Relaxed crystal structures

MgHg3Te4 (P-43m), relaxed in r2SCAN+rVV10:
{"group": "P-43m", "cell": {"a": 6.504}, "sites": [["Mg", "1a", 0, 0, 0], ["Hg", "3c", 0, 0.5, 0.5], ["Te", "4e", 0.2473, 0.2473, 0.2473]]}

MgZn3Po4 (P-43m), relaxed in r2SCAN+rVV10:
{"group": "P-43m", "cell": {"a": 6.376}, "sites": [["Mg", "1a", 0, 0, 0], ["Zn", "3c", 0, 0.5, 0.5], ["Po", "4e", 0.257, 0.257, 0.257]]}

Zn3BeTe4 (Pmn21), relaxed in r2SCAN+rVV10:
{"group": "Pmn2_1", "cell": {"a": 8.409, "b": 7.282, "c": 6.94}, "sites": [["Be", "2a", 0, 0.8312, 0], ["Zn", "2a", 0, 0.161, 0.5012], ["Zn", "4b", 0.249, 0.3309, 0.0026], ["Te", "2a", 0, 0.8284, 0.3539], ["Te", "2a", 0, 0.147, 0.8809], ["Te", "4b", 0.2382, 0.6732, 0.8817]]}

Zn3BeTe4 (P3m1), relaxed in r2SCAN+rVV10:
{"group": "P3m1", "cell": {"a": 4.211, "c": 13.918}, "sites": [["Be", "1b", "1/3", "2/3", 0], ["Te", "1b", "1/3", "2/3", 0.1762], ["Zn", "1c", "2/3", "1/3", 0.2445], ["Te", "1c", "2/3", "1/3", 0.4329], ["Zn", "1b", "1/3", "2/3", 0.5006], ["Te", "1b", "1/3", "2/3", 0.6891], ["Zn", "1c", "2/3", "1/3", 0.7573], ["Te", "1c", "2/3", "1/3", 0.9465]]}

Zn3BeTe4 (Cmcm), relaxed in r2SCAN+rVV10:
{"group": "Cmcm", "cell": {"a": 10.383, "b": 10.132, "c": 8.493}, "sites": [["Be", "4c", 0, 0.1701, 0.25], ["Zn", "4c", 0, 0.8293, 0.25], ["Zn", "8e", 0.3272, 0, 0], ["Te", "8g", 0.1833, 0.0132, 0.25], ["Te", "8f", 0, 0.3058, 0.0131]]}

Zn3BeTe4 (P21/m), relaxed in r2SCAN+rVV10:
{"group": "P2_1/m", "cell": {"a": 6.965, "b": 8.477, "c": 7.339, "beta": 91.15}, "sites": [["Be", "2e", 0.1391, 0.25, 0.1975], ["Zn", "2e", 0.8685, 0.25, 0.7973], ["Te", "2e", 0.2419, 0.25, 0.8721], ["Te", "2e", 0.7879, 0.25, 0.1541], ["Zn", "4f", 0.3653, 0, 0.7045], ["Te", "4f", 0.2614, 0.0128, 0.3482]]}

Zn3BeTe4 (P63mc), relaxed in r2SCAN+rVV10:
{"group": "P6_3mc", "cell": {"a": 8.416, "c": 6.941}, "sites": [["Be", "2b", "1/3", "2/3", 0], ["Zn", "6c", 0.8313, 0.1687, 0.0032], ["Te", "2b", "1/3", "2/3", 0.3537], ["Te", "6c", 0.1739, 0.8261, 0.8824]]}

Cd3BeTe4 (P63mc), relaxed in r2SCAN+rVV10:
{"group": "P6_3mc", "cell": {"a": 8.859, "c": 7.326}, "sites": [["Be", "2b", "1/3", "2/3", 0], ["Cd", "6c", 0.8294, 0.1706, 0.0064], ["Te", "2b", "1/3", "2/3", 0.3344], ["Te", "6c", 0.1808, 0.8192, 0.8907]]}

Zn3BeTe4 (Pmn21), relaxed in r2SCAN+rVV10:
{"group": "Pmn2_1", "cell": {"a": 4.201, "b": 14.6, "c": 6.939}, "sites": [["Be", "2a", 0, 0.7927, 0.994], ["Zn", "2a", 0, 0.2885, -0.0028], ["Zn", "2a", 0, 0.9599, 0.4952], ["Zn", "2a", 0, 0.4528, 0.4962], ["Te", "2a", 0, 0.7939, 0.3492], ["Te", "2a", 0, 0.2815, 0.3773], ["Te", "2a", 0, 0.9496, 0.8739], ["Te", "2a", 0, 0.4585, 0.8733]]}
